Relaxed structures from a DFT study of an adlayer of atomic I on Al-terminated NiAl(100)

They can include metastable forms and reference structures, such as a clean host or a free molecule. Learned potentials proposed many of the starting structures, and made any amorphous part.

A slab (Al48INi36), relaxed in rev-vdW-DF2 with the first 48 atoms held:
85
Lattice="10.3862 0 0 -3.9947 9.5872 0 0 0 25" pbc="T T F"
Al 1.997 0.4 6
Al 5.992 1.198 6
Al -0.399 1.997 6
Al 3.595 2.796 6
Al 7.59 3.595 6
Al 1.198 4.394 6
Al 5.193 5.193 6
Al -1.198 5.992 6
Al 2.796 6.791 6
Al 6.791 7.59 6
Al 0.399 8.389 6
Al 4.394 9.188 6
Ni 0 0 7.44
Ni 3.995 0.799 7.44
Ni 7.989 1.598 7.44
Ni 1.598 2.397 7.44
Ni 5.593 3.196 7.44
Ni -0.799 3.995 7.44
Ni 3.196 4.794 7.44
Ni 7.19 5.593 7.44
Ni 0.799 6.392 7.44
Ni 4.794 7.19 7.44
Ni -1.598 7.989 7.44
Ni 2.397 8.788 7.44
Al 1.997 0.4 8.881
Al 5.992 1.198 8.881
Al -0.399 1.997 8.881
Al 3.595 2.796 8.881
Al 7.59 3.595 8.881
Al 1.198 4.394 8.881
Al 5.193 5.193 8.881
Al -1.198 5.992 8.881
Al 2.796 6.791 8.881
Al 6.791 7.59 8.881
Al 0.399 8.389 8.881
Al 4.394 9.188 8.881
Ni 0 0 10.321
Ni 3.995 0.799 10.321
Ni 7.989 1.598 10.321
Ni 1.598 2.397 10.321
Ni 5.593 3.196 10.321
Ni -0.799 3.995 10.321
Ni 3.196 4.794 10.321
Ni 7.19 5.593 10.321
Ni 0.799 6.392 10.321
Ni 4.794 7.19 10.321
Ni -1.598 7.989 10.321
Ni 2.397 8.788 10.321
Al 1.987 0.384 11.781
Al 5.985 1.227 11.771
Al -0.393 1.969 11.771
Al 3.606 2.812 11.781
Al 7.598 3.59 11.772
Al 1.228 4.399 11.771
Al 5.188 5.185 11.757
Al -1.19 5.987 11.772
Al 2.788 6.796 11.772
Al 6.796 7.598 11.757
Al 0.37 8.384 11.771
Al 4.386 9.193 11.772
Ni 3.97 0.815 13.232
Ni 1.622 2.38 13.232
Ni -0.73 3.949 13.197
Ni 7.164 5.611 13.218
Ni 4.821 7.173 13.218
Ni 2.328 8.835 13.197
Ni 7.989 1.598 13.275
Ni 5.616 3.24 13.32
Ni 3.228 4.833 13.321
Ni 0.799 6.391 13.275
Ni -1.629 7.95 13.321
Ni 6.367 9.543 13.321
Al 1.997 0.398 14.632
Al 5.971 1.217 14.62
Al -0.379 1.98 14.62
Al 3.596 2.797 14.631
Al 7.659 3.618 14.597
Al 1.224 4.382 14.62
Al 5.21 5.218 14.649
Al -1.192 5.919 14.598
Al 2.79 6.863 14.597
Al 6.775 7.566 14.647
Al 0.375 8.401 14.62
Al 4.325 9.166 14.598
I 5.995 6.397 17.059

A slab (Al48INi36), relaxed in rev-vdW-DF2 with the first 48 atoms held:
85
Lattice="10.3862 0 0 -3.9947 9.5872 0 0 0 25" pbc="T T F"
Al 1.997 0.4 6
Al 5.992 1.198 6
Al -0.399 1.997 6
Al 3.595 2.796 6
Al 7.59 3.595 6
Al 1.198 4.394 6
Al 5.193 5.193 6
Al -1.198 5.992 6
Al 2.796 6.791 6
Al 6.791 7.59 6
Al 0.399 8.389 6
Al 4.394 9.188 6
Ni 0 0 7.44
Ni 3.995 0.799 7.44
Ni 7.989 1.598 7.44
Ni 1.598 2.397 7.44
Ni 5.593 3.196 7.44
Ni -0.799 3.995 7.44
Ni 3.196 4.794 7.44
Ni 7.19 5.593 7.44
Ni 0.799 6.392 7.44
Ni 4.794 7.19 7.44
Ni -1.598 7.989 7.44
Ni 2.397 8.788 7.44
Al 1.997 0.4 8.881
Al 5.992 1.198 8.881
Al -0.399 1.997 8.881
Al 3.595 2.796 8.881
Al 7.59 3.595 8.881
Al 1.198 4.394 8.881
Al 5.193 5.193 8.881
Al -1.198 5.992 8.881
Al 2.796 6.791 8.881
Al 6.791 7.59 8.881
Al 0.399 8.389 8.881
Al 4.394 9.188 8.881
Ni 0 0 10.321
Ni 3.995 0.799 10.321
Ni 7.989 1.598 10.321
Ni 1.598 2.397 10.321
Ni 5.593 3.196 10.321
Ni -0.799 3.995 10.321
Ni 3.196 4.794 10.321
Ni 7.19 5.593 10.321
Ni 0.799 6.392 10.321
Ni 4.794 7.19 10.321
Ni -1.598 7.989 10.321
Ni 2.397 8.788 10.321
Al 1.985 0.393 11.777
Al 5.986 1.202 11.778
Al -0.403 1.991 11.769
Al 3.599 2.794 11.767
Al 7.588 3.581 11.776
Al 1.199 4.394 11.758
Al 5.195 5.207 11.777
Al -1.202 5.994 11.765
Al 2.801 6.797 11.768
Al 6.795 7.587 11.78
Al 0.411 8.396 11.776
Al 4.395 9.187 11.77
Ni 1.597 2.408 13.229
Ni -0.788 4 13.227
Ni 3.186 4.79 13.23
Ni 0.798 6.38 13.227
Ni 3.957 0.805 13.267
Ni 7.995 1.555 13.294
Ni 5.573 3.228 13.268
Ni 7.211 5.56 13.263
Ni 4.786 7.233 13.298
Ni -1.561 7.983 13.263
Ni 2.438 8.799 13.293
Ni 6.349 9.578 13.299
Al 1.966 0.397 14.617
Al 5.958 1.22 14.594
Al -0.383 2.025 14.6
Al 3.576 2.809 14.623
Al 7.602 3.566 14.615
Al 1.198 4.394 14.622
Al 5.184 5.224 14.617
Al -1.181 5.98 14.621
Al 2.777 6.766 14.6
Al 6.827 7.566 14.597
Al 0.431 8.389 14.615
Al 4.393 9.188 14.723
I 4.345 9.211 17.314

A slab (Al48I2Ni36), relaxed in rev-vdW-DF2 with the first 48 atoms held:
86
Lattice="10.3862 0 0 -3.9947 9.5872 0 0 0 25" pbc="T T F"
Al 1.997 0.4 6
Al 5.992 1.198 6
Al -0.399 1.997 6
Al 3.595 2.796 6
Al 7.59 3.595 6
Al 1.198 4.394 6
Al 5.193 5.193 6
Al -1.198 5.992 6
Al 2.796 6.791 6
Al 6.791 7.59 6
Al 0.399 8.389 6
Al 4.394 9.188 6
Ni 0 0 7.44
Ni 3.995 0.799 7.44
Ni 7.989 1.598 7.44
Ni 1.598 2.397 7.44
Ni 5.593 3.196 7.44
Ni -0.799 3.995 7.44
Ni 3.196 4.794 7.44
Ni 7.19 5.593 7.44
Ni 0.799 6.392 7.44
Ni 4.794 7.19 7.44
Ni -1.598 7.989 7.44
Ni 2.397 8.788 7.44
Al 1.997 0.4 8.881
Al 5.992 1.198 8.881
Al -0.399 1.997 8.881
Al 3.595 2.796 8.881
Al 7.59 3.595 8.881
Al 1.198 4.394 8.881
Al 5.193 5.193 8.881
Al -1.198 5.992 8.881
Al 2.796 6.791 8.881
Al 6.791 7.59 8.881
Al 0.399 8.389 8.881
Al 4.394 9.188 8.881
Ni 0 0 10.321
Ni 3.995 0.799 10.321
Ni 7.989 1.598 10.321
Ni 1.598 2.397 10.321
Ni 5.593 3.196 10.321
Ni -0.799 3.995 10.321
Ni 3.196 4.794 10.321
Ni 7.19 5.593 10.321
Ni 0.799 6.392 10.321
Ni 4.794 7.19 10.321
Ni -1.598 7.989 10.321
Ni 2.397 8.788 10.321
Al 1.212 4.384 11.749
Al -1.221 6.025 11.744
Al 1.992 0.391 11.772
Al 5.989 1.205 11.757
Al -0.394 1.992 11.761
Al 3.609 2.799 11.772
Al 7.56 3.595 11.756
Al 5.18 5.189 11.794
Al 2.808 6.768 11.769
Al 6.784 7.606 11.794
Al 0.4 8.387 11.756
Al 4.427 9.182 11.763
Ni -0.833 4.05 13.133
Ni 7.98 1.588 13.207
Ni 1.633 2.375 13.232
Ni 7.181 5.598 13.211
Ni 0.766 6.354 13.18
Ni 2.457 8.789 13.183
Ni 3.991 0.8 13.264
Ni 3.182 4.753 13.317
Ni 4.786 7.201 13.322
Ni -1.588 8.018 13.303
Ni 0.018 0.026 13.376
Ni 5.579 3.17 13.373
Al 6.011 1.144 14.607
Al -0.42 2.09 14.563
Al 7.625 3.606 14.581
Al 1.134 4.383 14.576
Al 5.204 5.205 14.64
Al -1.208 5.992 14.603
Al 2.741 6.775 14.583
Al 6.806 7.563 14.642
Al 0.462 8.353 14.551
Al 4.393 9.212 14.637
Al 2.017 0.41 14.663
Al 3.578 2.777 14.666
I 7.185 0.399 17.04
I 2.791 1.597 17.08

A slab (Al48I2Ni36), relaxed in rev-vdW-DF2 with the first 48 atoms held:
86
Lattice="10.3862 0 0 -3.9947 9.5872 0 0 0 25" pbc="T T F"
Al 1.997 0.4 6
Al 5.992 1.198 6
Al -0.399 1.997 6
Al 3.595 2.796 6
Al 7.59 3.595 6
Al 1.198 4.394 6
Al 5.193 5.193 6
Al -1.198 5.992 6
Al 2.796 6.791 6
Al 6.791 7.59 6
Al 0.399 8.389 6
Al 4.394 9.188 6
Ni 0 0 7.44
Ni 3.995 0.799 7.44
Ni 7.989 1.598 7.44
Ni 1.598 2.397 7.44
Ni 5.593 3.196 7.44
Ni -0.799 3.995 7.44
Ni 3.196 4.794 7.44
Ni 7.19 5.593 7.44
Ni 0.799 6.392 7.44
Ni 4.794 7.19 7.44
Ni -1.598 7.989 7.44
Ni 2.397 8.788 7.44
Al 1.997 0.4 8.881
Al 5.992 1.198 8.881
Al -0.399 1.997 8.881
Al 3.595 2.796 8.881
Al 7.59 3.595 8.881
Al 1.198 4.394 8.881
Al 5.193 5.193 8.881
Al -1.198 5.992 8.881
Al 2.796 6.791 8.881
Al 6.791 7.59 8.881
Al 0.399 8.389 8.881
Al 4.394 9.188 8.881
Ni 0 0 10.321
Ni 3.995 0.799 10.321
Ni 7.989 1.598 10.321
Ni 1.598 2.397 10.321
Ni 5.593 3.196 10.321
Ni -0.799 3.995 10.321
Ni 3.196 4.794 10.321
Ni 7.19 5.593 10.321
Ni 0.799 6.392 10.321
Ni 4.794 7.19 10.321
Ni -1.598 7.989 10.321
Ni 2.397 8.788 10.321
Al 5.967 1.215 11.738
Al 1.223 4.378 11.738
Al -1.223 6.008 11.738
Al 4.419 9.171 11.738
Al 1.997 0.399 11.798
Al -0.39 1.991 11.755
Al 3.595 2.796 11.798
Al 7.581 3.601 11.755
Al 5.193 5.193 11.798
Al 2.805 6.785 11.755
Al 6.791 7.59 11.799
Al 0.39 8.395 11.755
Ni 7.956 1.548 13.158
Ni -0.766 4.044 13.158
Ni 0.765 6.342 13.158
Ni 2.43 8.838 13.158
Ni 10.368 0.009 13.304
Ni 4.012 0.789 13.303
Ni 1.582 2.409 13.303
Ni 5.608 3.183 13.303
Ni 3.178 4.803 13.303
Ni 7.208 5.583 13.303
Ni 4.778 7.203 13.304
Ni -1.582 7.976 13.303
Al 1.997 0.399 14.644
Al 6.012 1.185 14.617
Al -0.463 2.039 14.554
Al 3.595 2.796 14.647
Al 7.653 3.553 14.554
Al 1.178 4.407 14.617
Al 5.193 5.193 14.644
Al -1.178 5.978 14.618
Al 2.733 6.833 14.554
Al 6.791 7.59 14.646
Al 0.462 8.346 14.554
Al 4.373 9.201 14.619
I 7.187 0.4 17.028
I 0 5.191 17.028

A slab (Al48I2Ni36), relaxed in rev-vdW-DF2 with the first 48 atoms held:
86
Lattice="10.3862 0 0 -3.9947 9.5872 0 0 0 25" pbc="T T F"
Al 1.997 0.4 6
Al 5.992 1.198 6
Al -0.399 1.997 6
Al 3.595 2.796 6
Al 7.59 3.595 6
Al 1.198 4.394 6
Al 5.193 5.193 6
Al -1.198 5.992 6
Al 2.796 6.791 6
Al 6.791 7.59 6
Al 0.399 8.389 6
Al 4.394 9.188 6
Ni 0 0 7.44
Ni 3.995 0.799 7.44
Ni 7.989 1.598 7.44
Ni 1.598 2.397 7.44
Ni 5.593 3.196 7.44
Ni -0.799 3.995 7.44
Ni 3.196 4.794 7.44
Ni 7.19 5.593 7.44
Ni 0.799 6.392 7.44
Ni 4.794 7.19 7.44
Ni -1.598 7.989 7.44
Ni 2.397 8.788 7.44
Al 1.997 0.4 8.881
Al 5.992 1.198 8.881
Al -0.399 1.997 8.881
Al 3.595 2.796 8.881
Al 7.59 3.595 8.881
Al 1.198 4.394 8.881
Al 5.193 5.193 8.881
Al -1.198 5.992 8.881
Al 2.796 6.791 8.881
Al 6.791 7.59 8.881
Al 0.399 8.389 8.881
Al 4.394 9.188 8.881
Ni 0 0 10.321
Ni 3.995 0.799 10.321
Ni 7.989 1.598 10.321
Ni 1.598 2.397 10.321
Ni 5.593 3.196 10.321
Ni -0.799 3.995 10.321
Ni 3.196 4.794 10.321
Ni 7.19 5.593 10.321
Ni 0.799 6.392 10.321
Ni 4.794 7.19 10.321
Ni -1.598 7.989 10.321
Ni 2.397 8.788 10.321
Al 3.603 2.789 11.743
Al 5.185 5.201 11.743
Al 1.996 0.403 11.752
Al 6.007 1.189 11.778
Al -0.395 1.999 11.772
Al 7.601 3.591 11.766
Al 1.187 4.398 11.766
Al -1.203 5.991 11.772
Al 2.781 6.8 11.778
Al 6.792 7.587 11.752
Al 0.414 8.378 11.775
Al 4.38 9.198 11.775
Ni 3.979 0.774 13.211
Ni 5.615 3.231 13.181
Ni -0.799 3.995 13.211
Ni 3.174 4.758 13.182
Ni 4.809 7.215 13.211
Ni -1.599 8 13.249
Ni 6.392 9.578 13.248
Ni 8.013 1.593 13.325
Ni 1.645 2.399 13.277
Ni 7.143 5.591 13.277
Ni 0.776 6.396 13.324
Ni 2.397 8.788 13.386
Al 2.002 0.402 14.613
Al 5.966 1.258 14.595
Al -0.361 2.022 14.597
Al 3.652 2.8 14.575
Al 7.593 3.604 14.62
Al 1.196 4.385 14.62
Al 5.137 5.189 14.575
Al -1.236 5.968 14.597
Al 2.822 6.732 14.595
Al 6.785 7.588 14.613
Al 0.382 8.401 14.65
Al 4.412 9.175 14.65
I 5.529 8.371 17.051
I -0.738 9.207 17.052

A slab (Al48I2Ni36), relaxed in rev-vdW-DF2 with the first 48 atoms held:
86
Lattice="10.3862 0 0 -3.9947 9.5872 0 0 0 25" pbc="T T F"
Al 1.997 0.4 6
Al 5.992 1.198 6
Al -0.399 1.997 6
Al 3.595 2.796 6
Al 7.59 3.595 6
Al 1.198 4.394 6
Al 5.193 5.193 6
Al -1.198 5.992 6
Al 2.796 6.791 6
Al 6.791 7.59 6
Al 0.399 8.389 6
Al 4.394 9.188 6
Ni 0 0 7.44
Ni 3.995 0.799 7.44
Ni 7.989 1.598 7.44
Ni 1.598 2.397 7.44
Ni 5.593 3.196 7.44
Ni -0.799 3.995 7.44
Ni 3.196 4.794 7.44
Ni 7.19 5.593 7.44
Ni 0.799 6.392 7.44
Ni 4.794 7.19 7.44
Ni -1.598 7.989 7.44
Ni 2.397 8.788 7.44
Al 1.997 0.4 8.881
Al 5.992 1.198 8.881
Al -0.399 1.997 8.881
Al 3.595 2.796 8.881
Al 7.59 3.595 8.881
Al 1.198 4.394 8.881
Al 5.193 5.193 8.881
Al -1.198 5.992 8.881
Al 2.796 6.791 8.881
Al 6.791 7.59 8.881
Al 0.399 8.389 8.881
Al 4.394 9.188 8.881
Ni 0 0 10.321
Ni 3.995 0.799 10.321
Ni 7.989 1.598 10.321
Ni 1.598 2.397 10.321
Ni 5.593 3.196 10.321
Ni -0.799 3.995 10.321
Ni 3.196 4.794 10.321
Ni 7.19 5.593 10.321
Ni 0.799 6.392 10.321
Ni 4.794 7.19 10.321
Ni -1.598 7.989 10.321
Ni 2.397 8.788 10.321
Al 3.587 2.802 11.738
Al 1.98 0.396 11.761
Al 6.003 1.191 11.754
Al -0.405 1.996 11.781
Al 7.596 3.58 11.767
Al 1.186 4.402 11.773
Al 5.19 5.209 11.761
Al -1.189 5.986 11.753
Al 2.796 6.795 11.78
Al 6.78 7.597 11.769
Al 0.416 8.389 11.767
Al 4.405 9.181 11.784
Ni 3.981 0.838 13.195
Ni 1.608 2.404 13.204
Ni 5.552 3.192 13.197
Ni 3.193 4.781 13.206
Ni 7.213 5.593 13.207
Ni -1.591 7.97 13.207
Ni 7.998 1.556 13.286
Ni -0.803 4.02 13.309
Ni 0.775 6.386 13.311
Ni 2.44 8.794 13.283
Ni 4.798 7.217 13.356
Ni 6.369 9.573 13.359
Al 2.021 0.402 14.579
Al 5.96 1.217 14.573
Al -0.374 2.027 14.605
Al 3.582 2.805 14.61
Al 7.546 3.573 14.574
Al 1.228 4.374 14.631
Al 5.201 5.171 14.579
Al -1.218 6.006 14.633
Al 2.781 6.757 14.604
Al 6.83 7.563 14.626
Al 0.403 8.439 14.573
Al 4.384 9.194 14.737
I -2.398 6.791 17.038
I 4.149 9.303 17.325

A slab (Al48I3Ni36), relaxed in rev-vdW-DF2 with the first 48 atoms held:
87
Lattice="10.3862 0 0 -3.9947 9.5872 0 0 0 25" pbc="T T F"
Al 1.997 0.4 6
Al 5.992 1.198 6
Al -0.399 1.997 6
Al 3.595 2.796 6
Al 7.59 3.595 6
Al 1.198 4.394 6
Al 5.193 5.193 6
Al -1.198 5.992 6
Al 2.796 6.791 6
Al 6.791 7.59 6
Al 0.399 8.389 6
Al 4.394 9.188 6
Ni 0 0 7.44
Ni 3.995 0.799 7.44
Ni 7.989 1.598 7.44
Ni 1.598 2.397 7.44
Ni 5.593 3.196 7.44
Ni -0.799 3.995 7.44
Ni 3.196 4.794 7.44
Ni 7.19 5.593 7.44
Ni 0.799 6.392 7.44
Ni 4.794 7.19 7.44
Ni -1.598 7.989 7.44
Ni 2.397 8.788 7.44
Al 1.997 0.4 8.881
Al 5.992 1.198 8.881
Al -0.399 1.997 8.881
Al 3.595 2.796 8.881
Al 7.59 3.595 8.881
Al 1.198 4.394 8.881
Al 5.193 5.193 8.881
Al -1.198 5.992 8.881
Al 2.796 6.791 8.881
Al 6.791 7.59 8.881
Al 0.399 8.389 8.881
Al 4.394 9.188 8.881
Ni 0 0 10.321
Ni 3.995 0.799 10.321
Ni 7.989 1.598 10.321
Ni 1.598 2.397 10.321
Ni 5.593 3.196 10.321
Ni -0.799 3.995 10.321
Ni 3.196 4.794 10.321
Ni 7.19 5.593 10.321
Ni 0.799 6.392 10.321
Ni 4.794 7.19 10.321
Ni -1.598 7.989 10.321
Ni 2.397 8.788 10.321
Al 1.234 4.383 11.744
Al -1.222 6.021 11.744
Al 1.992 0.382 11.78
Al 5.982 1.222 11.755
Al -0.386 1.976 11.754
Al 3.613 2.804 11.779
Al 7.565 3.599 11.754
Al 5.179 5.181 11.78
Al 2.801 6.772 11.756
Al 6.791 7.61 11.779
Al 0.38 8.386 11.756
Al 4.42 9.188 11.754
Ni -0.786 4.015 13.088
Ni 2.416 8.817 13.149
Ni 7.984 1.59 13.198
Ni 1.64 2.369 13.227
Ni 7.148 5.621 13.226
Ni 0.771 6.35 13.167
Ni 3.985 0.805 13.26
Ni 4.802 7.184 13.26
Ni 5.586 3.207 13.402
Ni 3.213 4.771 13.363
Ni -1.626 7.997 13.363
Ni -3.981 9.586 13.402
Al 2.742 6.818 14.545
Al 0.445 8.349 14.544
Al 6.011 1.164 14.603
Al -0.413 2.073 14.554
Al 7.665 3.611 14.554
Al 1.15 4.381 14.566
Al -1.192 5.942 14.566
Al 4.356 9.192 14.602
Al 2.018 0.418 14.675
Al 3.581 2.771 14.675
Al 5.202 5.22 14.675
Al 6.773 7.567 14.675
I 7.178 0.38 17.02
I 2.787 1.603 17.093
I 5.999 6.385 17.093

A slab (Al48I3Ni36), relaxed in rev-vdW-DF2 with the first 48 atoms held:
87
Lattice="10.3862 0 0 -3.9947 9.5872 0 0 0 25" pbc="T T F"
Al 1.997 0.4 6
Al 5.992 1.198 6
Al -0.399 1.997 6
Al 3.595 2.796 6
Al 7.59 3.595 6
Al 1.198 4.394 6
Al 5.193 5.193 6
Al -1.198 5.992 6
Al 2.796 6.791 6
Al 6.791 7.59 6
Al 0.399 8.389 6
Al 4.394 9.188 6
Ni 0 0 7.44
Ni 3.995 0.799 7.44
Ni 7.989 1.598 7.44
Ni 1.598 2.397 7.44
Ni 5.593 3.196 7.44
Ni -0.799 3.995 7.44
Ni 3.196 4.794 7.44
Ni 7.19 5.593 7.44
Ni 0.799 6.392 7.44
Ni 4.794 7.19 7.44
Ni -1.598 7.989 7.44
Ni 2.397 8.788 7.44
Al 1.997 0.4 8.881
Al 5.992 1.198 8.881
Al -0.399 1.997 8.881
Al 3.595 2.796 8.881
Al 7.59 3.595 8.881
Al 1.198 4.394 8.881
Al 5.193 5.193 8.881
Al -1.198 5.992 8.881
Al 2.796 6.791 8.881
Al 6.791 7.59 8.881
Al 0.399 8.389 8.881
Al 4.394 9.188 8.881
Ni 0 0 10.321
Ni 3.995 0.799 10.321
Ni 7.989 1.598 10.321
Ni 1.598 2.397 10.321
Ni 5.593 3.196 10.321
Ni -0.799 3.995 10.321
Ni 3.196 4.794 10.321
Ni 7.19 5.593 10.321
Ni 0.799 6.392 10.321
Ni 4.794 7.19 10.321
Ni -1.598 7.989 10.321
Ni 2.397 8.788 10.321
Al 3.599 2.798 11.737
Al 5.185 5.193 11.744
Al 2.012 0.407 11.751
Al 6.002 1.183 11.757
Al -0.389 1.997 11.761
Al 7.602 3.601 11.75
Al 1.159 4.399 11.762
Al -1.21 5.987 11.78
Al 2.776 6.817 11.767
Al 6.802 7.565 11.753
Al 0.413 8.389 11.775
Al 4.389 9.188 11.762
Ni 3.122 4.802 13.134
Ni 4.009 0.808 13.243
Ni 7.987 1.603 13.244
Ni 5.641 3.186 13.188
Ni 4.807 7.206 13.2
Ni -1.578 8.011 13.249
Ni -3.955 9.539 13.213
Ni 1.634 2.413 13.262
Ni -0.833 3.976 13.276
Ni 7.135 5.547 13.325
Ni 0.762 6.42 13.304
Ni 2.408 8.811 13.397
Al 3.626 2.853 14.535
Al 5.093 5.175 14.545
Al 2.013 0.419 14.606
Al 5.992 1.245 14.622
Al -0.367 1.965 14.552
Al 7.584 3.572 14.643
Al 1.18 4.399 14.607
Al -1.234 5.985 14.596
Al 2.812 6.751 14.582
Al 6.788 7.568 14.612
Al 4.448 9.193 14.611
Al 0.39 8.413 14.658
I 6.764 2.421 17.05
I 5.521 8.364 17.03
I -0.762 9.221 17.056

A slab (Al48I3Ni36), relaxed in rev-vdW-DF2 with the first 48 atoms held:
87
Lattice="10.3862 0 0 -3.9947 9.5872 0 0 0 25" pbc="T T F"
Al 1.997 0.4 6
Al 5.992 1.198 6
Al -0.399 1.997 6
Al 3.595 2.796 6
Al 7.59 3.595 6
Al 1.198 4.394 6
Al 5.193 5.193 6
Al -1.198 5.992 6
Al 2.796 6.791 6
Al 6.791 7.59 6
Al 0.399 8.389 6
Al 4.394 9.188 6
Ni 0 0 7.44
Ni 3.995 0.799 7.44
Ni 7.989 1.598 7.44
Ni 1.598 2.397 7.44
Ni 5.593 3.196 7.44
Ni -0.799 3.995 7.44
Ni 3.196 4.794 7.44
Ni 7.19 5.593 7.44
Ni 0.799 6.392 7.44
Ni 4.794 7.19 7.44
Ni -1.598 7.989 7.44
Ni 2.397 8.788 7.44
Al 1.997 0.4 8.881
Al 5.992 1.198 8.881
Al -0.399 1.997 8.881
Al 3.595 2.796 8.881
Al 7.59 3.595 8.881
Al 1.198 4.394 8.881
Al 5.193 5.193 8.881
Al -1.198 5.992 8.881
Al 2.796 6.791 8.881
Al 6.791 7.59 8.881
Al 0.399 8.389 8.881
Al 4.394 9.188 8.881
Ni 0 0 10.321
Ni 3.995 0.799 10.321
Ni 7.989 1.598 10.321
Ni 1.598 2.397 10.321
Ni 5.593 3.196 10.321
Ni -0.799 3.995 10.321
Ni 3.196 4.794 10.321
Ni 7.19 5.593 10.321
Ni 0.799 6.392 10.321
Ni 4.794 7.19 10.321
Ni -1.598 7.989 10.321
Ni 2.397 8.788 10.321
Al 1.993 0.407 11.76
Al 5.996 1.196 11.755
Al -0.391 1.996 11.762
Al 3.591 2.799 11.755
Al 7.598 3.594 11.757
Al 1.202 4.388 11.753
Al 5.189 5.2 11.757
Al -1.215 5.994 11.758
Al 2.792 6.798 11.762
Al 6.799 7.576 11.758
Al 0.408 8.387 11.76
Al 4.387 9.188 11.753
Ni 3.977 0.773 13.2
Ni 5.612 3.225 13.165
Ni -0.787 4.019 13.197
Ni 0.775 6.382 13.236
Ni 4.811 7.211 13.197
Ni 6.392 9.562 13.236
Ni 7.992 1.555 13.265
Ni 1.632 2.416 13.335
Ni 3.155 4.779 13.265
Ni -1.598 7.99 13.28
Ni 2.402 8.827 13.335
Ni 7.18 5.577 13.354
Al -0.401 2.004 14.549
Al 2.802 6.791 14.55
Al 2.003 0.407 14.62
Al 5.962 1.259 14.576
Al 3.663 2.791 14.576
Al 7.602 3.553 14.58
Al 1.173 4.403 14.628
Al 5.149 5.188 14.58
Al -1.192 5.976 14.623
Al 6.773 7.589 14.622
Al 0.405 8.396 14.62
Al 4.412 9.168 14.628
I -0.726 9.296 17.041
I 0.013 5.116 17.051
I 5.517 8.37 17.051

A slab (Al48I3Ni36), relaxed in rev-vdW-DF2 with the first 48 atoms held:
87
Lattice="10.3862 0 0 -3.9947 9.5872 0 0 0 25" pbc="T T F"
Al 1.997 0.4 6
Al 5.992 1.198 6
Al -0.399 1.997 6
Al 3.595 2.796 6
Al 7.59 3.595 6
Al 1.198 4.394 6
Al 5.193 5.193 6
Al -1.198 5.992 6
Al 2.796 6.791 6
Al 6.791 7.59 6
Al 0.399 8.389 6
Al 4.394 9.188 6
Ni 0 0 7.44
Ni 3.995 0.799 7.44
Ni 7.989 1.598 7.44
Ni 1.598 2.397 7.44
Ni 5.593 3.196 7.44
Ni -0.799 3.995 7.44
Ni 3.196 4.794 7.44
Ni 7.19 5.593 7.44
Ni 0.799 6.392 7.44
Ni 4.794 7.19 7.44
Ni -1.598 7.989 7.44
Ni 2.397 8.788 7.44
Al 1.997 0.4 8.881
Al 5.992 1.198 8.881
Al -0.399 1.997 8.881
Al 3.595 2.796 8.881
Al 7.59 3.595 8.881
Al 1.198 4.394 8.881
Al 5.193 5.193 8.881
Al -1.198 5.992 8.881
Al 2.796 6.791 8.881
Al 6.791 7.59 8.881
Al 0.399 8.389 8.881
Al 4.394 9.188 8.881
Ni 0 0 10.321
Ni 3.995 0.799 10.321
Ni 7.989 1.598 10.321
Ni 1.598 2.397 10.321
Ni 5.593 3.196 10.321
Ni -0.799 3.995 10.321
Ni 3.196 4.794 10.321
Ni 7.19 5.593 10.321
Ni 0.799 6.392 10.321
Ni 4.794 7.19 10.321
Ni -1.598 7.989 10.321
Ni 2.397 8.788 10.321
Al 1.993 0.393 11.767
Al 6.011 1.227 11.753
Al -0.419 1.968 11.753
Al 3.6 2.803 11.767
Al 7.586 3.589 11.767
Al 1.218 4.423 11.753
Al 5.174 5.164 11.753
Al -1.194 5.999 11.768
Al 2.792 6.784 11.767
Al 6.81 7.619 11.753
Al 0.38 8.36 11.753
Al 4.399 9.194 11.768
Ni 4.049 0.763 13.164
Ni 1.544 2.433 13.164
Ni -0.745 3.959 13.165
Ni 7.136 5.628 13.164
Ni 4.847 7.154 13.164
Ni 2.343 8.824 13.165
Ni 0 0 13.35
Ni 7.989 1.598 13.35
Ni 5.593 3.196 13.35
Ni 3.195 4.794 13.35
Ni 0.799 6.391 13.35
Ni -1.598 7.989 13.35
Al 2.042 0.466 14.563
Al 5.984 1.186 14.629
Al -0.391 2.01 14.63
Al 3.551 2.73 14.563
Al 7.635 3.662 14.565
Al 1.19 4.382 14.629
Al 5.201 5.205 14.629
Al -1.243 5.925 14.565
Al 2.841 6.858 14.565
Al 6.783 7.578 14.628
Al 0.407 8.401 14.63
Al 4.35 9.121 14.565
I 5.192 0.001 17.041
I 0.401 3.195 17.041
I 5.992 6.392 17.041
